Relaxed structures: Pnma CoB(001) on P42/mnm SnO2(100)

5 cells of CoB(001) on 5 of SnO2(100), with [120] along [012]; the film is strained by +2.7% and −4.5% in the plane and +1.2% along its normal. The learned potential PET-MAD placed the film on the substrate, for up to three pairs of terminations. DFT then relaxed up to 6 Å on each side of the interface, with the rest of the substrate held and the rest of the film rigid, and the same atoms of each slab alone.

The interface (60 B, 60 Co, 80 O and 40 Sn atoms), relaxed in r2SCAN+rVV10:
240
Lattice="-6.4097 4.7519 0 -3.2048 -9.5039 0 0 0 44.8" pbc="T T F"
O -3.206 -7.779 7.118
O -6.411 -3.027 7.118
O -3.206 -3.027 7.118
O -6.41 1.725 7.118
O -3.206 1.725 7.118
Sn -4.808 -7.183 8.152
Sn -8.013 -2.431 8.152
Sn -4.808 -2.431 8.152
Sn -1.603 -2.431 8.152
Sn -4.808 2.321 8.152
O -6.41 -6.079 9.012
O -3.205 -6.079 9.012
O -6.41 -1.327 9.012
O -3.205 -1.327 9.012
O -6.41 3.425 9.012
O -8.013 -3.779 9.67
O -4.809 -3.779 9.67
O -1.604 -3.779 9.67
O -4.809 0.973 9.67
O -1.604 0.973 9.67
Sn -3.206 -9.499 10.554
Sn -6.411 -4.747 10.554
Sn -3.206 -4.747 10.554
Sn -6.411 0.005 10.554
Sn -3.206 0.005 10.554
O -8.013 -5.681 11.462
O -4.809 -5.681 11.462
O -8.013 -0.93 11.462
O -4.809 -0.93 11.462
O -1.604 -0.93 11.462
O -3.205 -8.053 12.013
O -6.41 -3.301 12.013
O -3.205 -3.301 12.013
O -6.41 1.451 12.013
O -3.205 1.451 12.013
Sn -4.807 -7.128 12.926
Sn -8.012 -2.376 12.926
Sn -4.807 -2.376 12.926
Sn -1.602 -2.376 12.926
Sn -4.807 2.376 12.926
O -6.41 -6.204 13.85
O -3.205 -6.204 13.85
O -6.41 -1.452 13.85
O -3.205 -1.452 13.85
O -6.41 3.3 13.85
O -8.012 -3.828 14.379
O -4.807 -3.828 14.379
O -1.602 -3.828 14.379
O -4.807 0.923 14.379
O -1.602 0.924 14.379
Sn -6.41 -4.752 15.302
Sn -3.205 -4.752 15.302
Sn -6.41 0 15.302
Sn -3.205 0 15.302
Sn 0 0 15.302
O -8.012 -5.676 16.226
O -4.807 -5.676 16.226
O -8.012 -0.924 16.226
O -4.807 -0.923 16.226
O -1.602 -0.923 16.226
O -3.205 -8.052 16.755
O -6.41 -3.299 16.755
O -3.205 -3.3 16.755
O -6.41 1.452 16.755
O -3.205 1.452 16.755
Sn -4.807 -7.128 17.678
Sn -8.012 -2.376 17.678
Sn -4.807 -2.376 17.678
Sn -1.602 -2.376 17.678
Sn -4.807 2.376 17.678
O -6.41 -6.204 18.602
O -3.205 -6.204 18.602
O -6.41 -1.452 18.602
O -3.205 -1.452 18.602
O -6.41 3.3 18.602
O -8.012 -3.828 19.131
O -4.807 -3.828 19.131
O -1.602 -3.828 19.131
O -4.807 0.923 19.131
O -1.602 0.924 19.131
Sn -6.41 -4.752 20.054
Sn -3.205 -4.752 20.054
Sn -6.41 0 20.054
Sn -3.205 0 20.054
Sn 0 0 20.054
O -8.015 -5.669 20.976
O -4.812 -5.664 20.978
O -8.004 -0.937 20.958
O -4.81 -0.929 20.967
O -1.601 -0.916 20.986
O -3.218 -8.027 21.467
O -6.388 -3.327 21.522
O -3.196 -3.321 21.542
O -6.438 1.46 21.51
O -3.198 1.46 21.51
Sn -4.797 -7.1 22.431
Sn -8.025 -2.401 22.395
Sn -4.795 -2.387 22.422
Sn -4.812 2.367 22.404
Sn -1.613 -2.334 22.462
O -3.176 -6.137 23.294
O -6.411 -1.503 23.327
O -3.251 -1.405 23.326
O -6.432 -6.207 23.369
O -6.375 3.266 23.392
O -8.052 -3.855 23.832
O -4.857 0.863 23.819
O -1.539 0.902 23.812
O -1.616 -3.829 23.898
O -4.802 -3.815 24.011
Sn -6.447 -0.042 24.709
Sn -6.455 -4.711 24.795
Sn -3.162 0.095 24.806
Sn -3.184 -4.794 24.865
Sn -0.068 -0.067 24.878
O -4.653 -6.182 25.468
O -1.737 -1.286 25.472
O -7.905 -1.205 25.666
O -4.904 -0.941 25.741
O -4.506 2.484 25.977
B -4.817 -6.95 26.53
Co -7.311 -5.321 27.053
Co -1.836 -4.583 27.087
B -8.998 -4.244 27.057
Co -7.678 -2.603 27.121
Co -2.424 -1.828 27.091
B -4.987 -0.737 27.114
Co -3.177 1.35 27.068
B -5.206 2.285 27.106
B -3.559 -3.513 27.175
Co -3.935 -7.872 27.988
B -6.38 -3.86 28.04
B -1.103 -2.922 28.02
B -1.925 -0.061 28.048
Co -4.601 -4.95 28.114
Co -5.014 -2.422 28.083
B -6.809 -1.035 28.087
Co -5.822 0.718 28.095
Co -6.456 3.597 28.074
B -5.66 -6.664 28.154
B -6.416 -5.329 29.045
Co -8.19 -4.14 29.048
Co -2.911 -3.304 29.042
B -6.964 -2.506 29.048
B -1.833 -1.553 29.03
Co -3.742 -0.445 28.958
B -2.537 1.284 29.046
Co -4.307 2.475 29.016
Co -2.364 -6.127 29.077
B -7.574 0.314 29.055
B -3.164 -7.724 30.034
Co -4.939 -6.58 30.031
B -3.787 -4.896 30.015
B -4.398 -2.078 30.008
Co -6.189 -0.913 30.028
Co -1.149 0.091 30.025
B -5.067 0.818 30.011
Co -6.894 1.98 30.029
B -5.738 3.688 29.998
Co -5.638 -3.753 30.065
B -3.121 -6.238 31.008
Co -7.126 -5.5 31
Co -1.959 -4.555 31.009
B -8.917 -4.34 30.996
B -3.765 -3.406 30.997
Co -7.742 -2.638 31.018
Co -2.617 -1.681 30.99
B -4.402 -0.55 30.989
Co -3.269 1.153 30.985
B -5.072 2.316 30.984
Co -3.897 -7.876 31.97
B -5.695 -6.717 31.972
Co -4.538 -5.025 31.97
B -6.336 -3.866 31.972
B -1.209 -2.916 31.972
Co -5.179 -2.174 31.97
B -6.977 -1.015 31.972
B -1.85 -0.065 31.972
Co -5.82 0.677 31.97
Co -6.461 3.529 31.97
Co -2.384 -6.103 32.961
B -6.352 -5.36 32.963
Co -8.152 -4.202 32.961
Co -3.025 -3.252 32.961
B -6.993 -2.509 32.963
B -1.866 -1.559 32.963
Co -3.666 -0.4 32.961
B -7.634 0.342 32.963
B -2.507 1.292 32.963
Co -4.307 2.451 32.961
B -3.149 -7.733 33.927
Co -4.948 -6.583 33.925
B -3.79 -4.882 33.927
Co -5.589 -3.732 33.925
B -4.431 -2.031 33.927
Co -6.23 -0.881 33.925
Co -1.103 0.069 33.925
B -5.072 0.82 33.927
Co -6.871 1.97 33.925
B -5.713 3.671 33.927
B -3.119 -6.235 34.901
Co -7.099 -5.49 34.903
Co -1.971 -4.54 34.903
B -8.888 -4.334 34.901
B -3.76 -3.384 34.901
Co -7.74 -2.639 34.903
Co -2.612 -1.689 34.903
B -4.401 -0.532 34.901
Co -3.253 1.162 34.903
B -5.042 2.319 34.901
Co -3.904 -7.866 35.826
Co -4.545 -5.015 35.826
Co -5.186 -2.163 35.826
Co -5.827 0.688 35.826
Co -6.468 3.539 35.826
B -5.717 -6.72 35.908
B -6.358 -3.868 35.908
B -1.23 -2.918 35.908
B -6.999 -1.017 35.908
B -1.871 -0.067 35.908
Co -2.399 -6.103 36.932
B -6.362 -5.363 36.897
Co -8.168 -4.202 36.932
Co -3.04 -3.252 36.932
B -7.002 -2.512 36.897
B -1.875 -1.562 36.897
Co -3.681 -0.4 36.932
B -7.643 0.339 36.897
B -2.516 1.289 36.897
Co -4.322 2.451 36.932
B -3.152 -7.725 37.697
Co -4.811 -6.564 37.708
B -3.793 -4.874 37.697
Co -5.452 -3.713 37.708
B -4.434 -2.023 37.697
Co -6.093 -0.862 37.708
Co -0.965 0.088 37.708
B -5.075 0.828 37.697
Co -6.734 1.989 37.708
B -5.716 3.679 37.697

The strained slab of Pnma CoB(001) alone (60 B and 60 Co atoms), relaxed in r2SCAN+rVV10:
120
Lattice="-6.4097 4.7519 0 -3.2048 -9.5039 0 0 0 24" pbc="T T F"
Co -7.221 -5.5 6.724
Co -2.093 -4.55 6.724
Co -7.862 -2.649 6.724
Co -2.734 -1.698 6.724
Co -3.375 1.153 6.724
B -3.111 -6.242 6.777
B -8.88 -4.341 6.777
B -3.752 -3.391 6.777
B -4.393 -0.54 6.777
B -5.034 2.312 6.777
Co -3.844 -7.871 7.55
B -5.663 -6.706 7.544
Co -4.485 -5.02 7.55
B -6.304 -3.855 7.544
B -1.176 -2.905 7.544
Co -5.126 -2.169 7.55
B -6.945 -1.004 7.544
B -1.817 -0.053 7.544
Co -5.767 0.683 7.55
Co -6.408 3.534 7.55
B -6.319 -5.348 8.545
B -6.96 -2.496 8.545
B -1.832 -1.546 8.545
B -7.601 0.355 8.545
B -2.473 1.305 8.545
Co -2.364 -6.096 8.638
Co -8.132 -4.195 8.638
Co -3.005 -3.245 8.638
Co -3.646 -0.394 8.638
Co -4.287 2.458 8.638
Co -4.963 -6.579 9.531
Co -5.604 -3.728 9.531
Co -6.245 -0.876 9.531
Co -1.117 0.074 9.531
Co -6.886 1.975 9.531
B -3.151 -7.732 9.562
B -3.792 -4.881 9.562
B -4.433 -2.03 9.562
B -5.074 0.822 9.562
B -5.715 3.673 9.562
B -3.137 -6.237 10.541
B -8.906 -4.336 10.541
B -3.778 -3.385 10.541
B -4.419 -0.534 10.541
B -5.06 2.317 10.541
Co -7.089 -5.484 10.551
Co -1.961 -4.534 10.551
Co -7.73 -2.633 10.551
Co -2.602 -1.683 10.551
Co -3.243 1.169 10.551
Co -3.9 -7.869 11.504
B -5.698 -6.71 11.506
Co -4.54 -5.017 11.504
B -6.339 -3.859 11.506
B -1.211 -2.908 11.506
Co -5.181 -2.166 11.504
B -6.98 -1.007 11.506
B -1.852 -0.057 11.506
Co -5.822 0.685 11.504
Co -6.463 3.536 11.504
Co -2.386 -6.095 12.494
B -6.355 -5.353 12.497
Co -8.155 -4.194 12.494
Co -3.027 -3.244 12.494
B -6.996 -2.501 12.497
B -1.868 -1.551 12.497
Co -3.668 -0.393 12.494
B -7.637 0.35 12.497
B -2.509 1.3 12.497
Co -4.309 2.458 12.494
B -3.151 -7.726 13.461
Co -4.951 -6.576 13.459
B -3.792 -4.875 13.461
Co -5.592 -3.725 13.459
B -4.433 -2.023 13.461
Co -6.233 -0.874 13.459
Co -1.105 0.077 13.459
B -5.074 0.828 13.461
Co -6.874 1.978 13.459
B -5.715 3.679 13.461
B -3.121 -6.227 14.435
Co -7.101 -5.483 14.437
Co -1.973 -4.532 14.437
B -8.89 -4.326 14.435
B -3.762 -3.376 14.435
Co -7.742 -2.632 14.437
Co -2.614 -1.681 14.437
B -4.403 -0.525 14.435
Co -3.255 1.17 14.437
B -5.044 2.326 14.435
Co -3.906 -7.858 15.36
B -5.719 -6.712 15.441
Co -4.547 -5.007 15.36
B -6.36 -3.861 15.441
B -1.232 -2.91 15.441
Co -5.188 -2.156 15.36
B -7.001 -1.01 15.441
B -1.873 -0.059 15.441
Co -5.829 0.696 15.36
Co -6.47 3.547 15.36
B -6.364 -5.356 16.431
B -7.005 -2.504 16.431
B -1.877 -1.554 16.431
B -7.646 0.347 16.431
B -2.518 1.297 16.431
Co -2.402 -6.095 16.465
Co -8.17 -4.194 16.465
Co -3.042 -3.244 16.465
Co -3.683 -0.393 16.465
Co -4.324 2.458 16.465
B -3.154 -7.718 17.23
Co -4.813 -6.557 17.242
B -3.795 -4.866 17.23
Co -5.454 -3.706 17.242
B -4.436 -2.015 17.23
Co -6.095 -0.854 17.242
Co -0.967 0.096 17.242
B -5.077 0.836 17.23
Co -6.736 1.997 17.242
B -5.718 3.687 17.23

The interface (60 B, 60 Co, 80 O and 40 Sn atoms), relaxed in r2SCAN+rVV10:
240
Lattice="-6.4097 4.7519 0 -3.2048 -9.5039 0 0 0 44.8" pbc="T T F"
O -3.206 -7.779 7.192
O -6.411 -3.027 7.192
O -3.206 -3.027 7.192
O -6.41 1.725 7.192
O -3.206 1.725 7.192
Sn -4.808 -7.183 8.226
Sn -8.013 -2.431 8.226
Sn -4.808 -2.431 8.226
Sn -1.603 -2.431 8.226
Sn -4.808 2.321 8.226
O -6.41 -6.079 9.085
O -3.205 -6.079 9.085
O -6.41 -1.327 9.085
O -3.205 -1.327 9.085
O -6.41 3.425 9.085
O -8.013 -3.779 9.743
O -4.809 -3.779 9.743
O -1.604 -3.779 9.743
O -4.809 0.973 9.743
O -1.604 0.973 9.743
Sn -3.206 -9.499 10.628
Sn -6.411 -4.747 10.628
Sn -3.206 -4.747 10.628
Sn -6.411 0.005 10.628
Sn -3.206 0.005 10.628
O -8.013 -5.681 11.536
O -4.809 -5.681 11.536
O -8.013 -0.93 11.536
O -4.809 -0.93 11.536
O -1.604 -0.93 11.536
O -3.205 -8.053 12.087
O -6.41 -3.301 12.087
O -3.205 -3.301 12.087
O -6.41 1.451 12.087
O -3.205 1.451 12.087
Sn -4.807 -7.128 13
Sn -8.012 -2.376 13
Sn -4.807 -2.376 13
Sn -1.602 -2.376 13
Sn -4.807 2.376 13
O -6.41 -6.204 13.923
O -3.205 -6.204 13.923
O -6.41 -1.452 13.923
O -3.205 -1.452 13.923
O -6.41 3.3 13.923
O -8.012 -3.828 14.452
O -4.807 -3.828 14.452
O -1.602 -3.828 14.452
O -4.807 0.923 14.452
O -1.602 0.924 14.452
Sn -6.41 -4.752 15.376
Sn -3.205 -4.752 15.376
Sn -6.41 0 15.376
Sn -3.205 0 15.376
Sn 0 0 15.376
O -8.012 -5.676 16.299
O -4.807 -5.676 16.299
O -8.012 -0.924 16.299
O -4.807 -0.923 16.299
O -1.602 -0.923 16.299
O -3.205 -8.052 16.828
O -6.41 -3.299 16.828
O -3.205 -3.3 16.828
O -6.41 1.452 16.828
O -3.205 1.452 16.828
Sn -4.807 -7.128 17.752
Sn -8.012 -2.376 17.752
Sn -4.807 -2.376 17.752
Sn -1.602 -2.376 17.752
Sn -4.807 2.376 17.752
O -6.41 -6.204 18.675
O -3.205 -6.204 18.675
O -6.41 -1.452 18.675
O -3.205 -1.452 18.675
O -6.41 3.3 18.675
O -8.012 -3.828 19.204
O -4.807 -3.828 19.204
O -1.602 -3.828 19.204
O -4.807 0.923 19.204
O -1.602 0.924 19.204
Sn -6.41 -4.752 20.128
Sn -3.205 -4.752 20.128
Sn -6.41 0 20.128
Sn -3.205 0 20.128
Sn 0 0 20.128
O -8.013 -5.662 21.062
O -4.809 -5.655 21.06
O -8.014 -0.895 21.082
O -4.809 -0.908 21.07
O -1.606 -0.918 21.064
O -3.212 -8.005 21.529
O -6.402 -3.272 21.554
O -3.214 -3.289 21.574
O -3.235 1.446 21.593
O -6.403 1.453 21.575
Sn -4.812 -7.122 22.463
Sn -8.009 -2.381 22.491
Sn -4.816 -2.365 22.502
Sn -1.611 -2.408 22.492
Sn -4.828 2.399 22.511
O -6.459 3.261 23.44
O -6.398 -6.255 23.453
O -3.201 -6.282 23.503
O -6.413 -1.505 23.51
O -3.211 -1.48 23.474
O -8.05 -3.97 23.765
O -4.791 -3.918 23.856
O -1.616 0.873 23.854
O -1.602 -3.861 23.97
O -4.885 0.888 23.988
Sn -6.427 -4.697 24.826
Sn -3.23 0.088 24.798
Sn -3.26 -4.77 24.879
Sn -0.029 0.007 24.856
Sn -6.44 -0.021 24.999
O -8.041 -5.899 25.618
O -5.067 -5.782 26.01
O -7.804 -2.505 25.955
O -4.642 -2.017 26.042
O -0.996 -1.293 26.315
B -3.575 -1.829 26.863
B -7.867 -5.647 26.992
B -8.688 -2.775 26.977
Co -6.061 -6.975 27.147
B -2.812 -4.617 27.119
Co -6.906 -3.768 27.134
Co -1.803 -2.885 27.128
Co -7.523 -0.966 27.063
Co -2.462 -0.138 27.08
B -4.073 1.009 27.217
Co -4.719 -5.002 27.854
Co -3.876 -7.909 28.004
B -2.897 -6.143 28.003
B -8.606 -4.291 27.974
Co -5.244 -2.155 27.973
Co -5.894 0.696 27.994
B -4.741 2.37 28.014
Co -6.501 3.494 27.96
B -3.514 -3.321 28.05
B -4.156 -0.466 28.111
Co -7.113 -5.486 28.95
B -5.345 -6.665 28.982
Co -1.97 -4.497 29.022
B -6.039 -3.761 28.975
Co -7.856 -2.571 29.032
Co -2.699 -1.664 29.038
B -6.661 -0.924 28.975
B -1.522 0.005 29.036
B -7.303 1.93 29.014
Co -3.252 1.138 29.078
Co -3.571 -6.249 29.945
Co -4.199 -3.483 29.948
B -4.637 -7.993 29.983
B -5.354 -5.142 29.953
Co -9.28 -4.435 29.96
B -6.004 -2.283 29.953
B -0.856 -1.344 29.994
Co -4.855 -0.593 29.987
B -6.597 0.578 29.994
Co -5.445 2.273 29.96
Co -6.095 -6.768 30.943
B -7.893 -5.619 30.95
Co -6.748 -3.922 30.927
B -8.564 -2.761 30.939
B -2.775 -4.663 30.954
Co -1.617 -2.967 30.963
B -3.432 -1.825 30.952
Co -7.389 -1.049 30.954
Co -2.261 -0.116 30.973
B -4.062 1.037 30.963
Co -3.956 -7.854 31.93
B -2.799 -6.162 31.929
Co -4.597 -5.003 31.93
B -8.568 -4.262 31.929
B -3.44 -3.311 31.929
Co -5.238 -2.151 31.93
B -4.081 -0.46 31.929
Co -5.879 0.7 31.93
B -4.722 2.391 31.929
Co -6.52 3.551 31.93
B -5.363 -6.637 32.904
Co -7.161 -5.479 32.902
Co -2.034 -4.528 32.902
B -6.004 -3.786 32.904
Co -7.802 -2.627 32.902
Co -2.675 -1.677 32.902
B -6.645 -0.935 32.904
B -1.518 0.015 32.904
Co -3.316 1.174 32.902
B -7.286 1.916 32.904
B -4.703 -7.992 33.88
Co -3.554 -6.292 33.851
B -5.344 -5.14 33.88
Co -9.323 -4.391 33.851
Co -4.195 -3.441 33.851
B -5.985 -2.289 33.88
B -0.857 -1.339 33.88
Co -4.836 -0.59 33.851
B -6.626 0.562 33.88
Co -5.477 2.261 33.851
B -7.887 -5.613 34.845
B -2.759 -4.662 34.845
B -8.528 -2.762 34.845
B -3.4 -1.811 34.845
B -4.041 1.04 34.845
Co -6.128 -6.768 34.862
Co -6.769 -3.917 34.862
Co -1.641 -2.966 34.862
Co -7.41 -1.066 34.862
Co -2.282 -0.115 34.862
Co -3.908 -7.851 35.764
B -2.829 -6.166 35.824
Co -4.549 -4.999 35.764
B -8.598 -4.265 35.824
B -3.47 -3.315 35.824
Co -5.19 -2.148 35.764
B -4.111 -0.463 35.824
Co -5.831 0.703 35.764
B -4.752 2.388 35.824
Co -6.472 3.554 35.764
Co -7.157 -5.495 36.808
Co -2.029 -4.544 36.808
Co -7.798 -2.643 36.808
Co -2.67 -1.693 36.808
Co -3.311 1.158 36.808
B -5.505 -6.65 36.96
B -6.146 -3.799 36.96
B -1.018 -2.849 36.96
B -6.787 -0.948 36.96
B -1.659 0.003 36.96
B -4.653 -7.967 37.661
Co -3.703 -6.285 37.661
B -5.294 -5.115 37.661
Co -9.471 -4.385 37.661
Co -4.344 -3.434 37.661
B -5.935 -2.264 37.661
B -0.807 -1.314 37.661
Co -4.985 -0.583 37.661
B -6.576 0.587 37.661
Co -5.626 2.268 37.661

The strained slab of Pnma CoB(001) alone (60 B and 60 Co atoms), relaxed in r2SCAN+rVV10:
120
Lattice="-6.4097 4.7519 0 -3.2048 -9.5039 0 0 0 24" pbc="T T F"
B -7.945 -5.578 6.726
B -2.817 -4.627 6.726
B -8.586 -2.727 6.726
B -3.458 -1.776 6.726
B -4.099 1.075 6.726
Co -6.332 -6.747 6.757
Co -6.973 -3.896 6.757
Co -1.845 -2.946 6.757
Co -7.614 -1.045 6.757
Co -2.487 -0.095 6.757
B -3.023 -6.158 7.427
B -8.792 -4.257 7.427
B -3.664 -3.306 7.428
B -4.305 -0.455 7.427
B -4.946 2.396 7.427
Co -4.039 -7.851 7.561
Co -4.68 -5 7.561
Co -5.32 -2.149 7.561
Co -5.962 0.702 7.561
Co -6.603 3.553 7.561
B -5.414 -6.614 8.584
Co -7.114 -5.449 8.638
Co -1.986 -4.498 8.638
B -6.055 -3.763 8.584
Co -7.755 -2.597 8.638
Co -2.627 -1.647 8.638
B -6.696 -0.912 8.584
B -1.568 0.039 8.584
Co -3.268 1.204 8.638
B -7.337 1.94 8.584
Co -3.573 -6.262 9.532
Co -9.341 -4.361 9.532
Co -4.214 -3.411 9.532
Co -4.855 -0.56 9.532
Co -5.496 2.291 9.532
B -4.68 -7.958 9.569
B -5.321 -5.107 9.569
B -5.962 -2.255 9.569
B -0.834 -1.305 9.569
B -6.603 0.596 9.569
Co -6.13 -6.741 10.547
B -7.929 -5.589 10.534
B -2.801 -4.639 10.534
Co -6.771 -3.89 10.547
Co -1.643 -2.94 10.547
B -8.57 -2.738 10.534
B -3.442 -1.788 10.534
Co -7.412 -1.039 10.547
Co -2.284 -0.089 10.547
B -4.083 1.064 10.534
Co -3.978 -7.824 11.515
B -2.821 -6.133 11.514
Co -4.619 -4.973 11.515
B -8.589 -4.232 11.514
B -3.462 -3.282 11.514
Co -5.259 -2.122 11.515
B -4.102 -0.431 11.514
Co -5.9 0.729 11.515
B -4.743 2.42 11.514
Co -6.541 3.58 11.515
B -5.385 -6.608 12.489
Co -7.183 -5.449 12.487
Co -2.055 -4.499 12.487
B -6.026 -3.757 12.489
Co -7.824 -2.598 12.487
Co -2.696 -1.648 12.487
B -6.667 -0.906 12.489
B -1.539 0.045 12.489
Co -3.337 1.204 12.487
B -7.307 1.946 12.489
Co -3.575 -6.263 13.436
Co -9.344 -4.362 13.436
Co -4.216 -3.412 13.436
Co -4.857 -0.56 13.436
Co -5.498 2.291 13.436
B -4.724 -7.962 13.465
B -5.365 -5.111 13.465
B -6.006 -2.26 13.465
B -0.879 -1.309 13.465
B -6.647 0.591 13.465
Co -6.149 -6.739 14.447
B -7.908 -5.583 14.429
B -2.78 -4.633 14.429
Co -6.79 -3.887 14.447
Co -1.662 -2.937 14.447
B -8.549 -2.732 14.429
B -3.421 -1.782 14.429
Co -7.431 -1.036 14.447
Co -2.303 -0.086 14.447
B -4.062 1.069 14.429
Co -3.93 -7.821 15.348
Co -4.571 -4.97 15.348
Co -5.212 -2.119 15.348
Co -5.853 0.732 15.348
Co -6.494 3.583 15.348
B -2.85 -6.136 15.408
B -8.619 -4.236 15.408
B -3.491 -3.285 15.408
B -4.132 -0.434 15.408
B -4.773 2.417 15.408
Co -7.178 -5.465 16.392
Co -2.051 -4.515 16.392
Co -7.819 -2.614 16.392
Co -2.692 -1.663 16.392
Co -3.333 1.188 16.392
B -5.526 -6.621 16.545
B -6.167 -3.77 16.545
B -1.04 -2.819 16.545
B -6.808 -0.918 16.545
B -1.681 0.032 16.545
Co -3.083 -9.107 17.246
B -4.674 -7.937 17.245
Co -3.724 -6.256 17.246
B -5.315 -5.086 17.245
Co -4.365 -3.405 17.246
B -5.956 -2.235 17.245
B -0.829 -1.284 17.245
Co -5.006 -0.554 17.246
B -6.597 0.616 17.245
Co -5.647 2.298 17.246
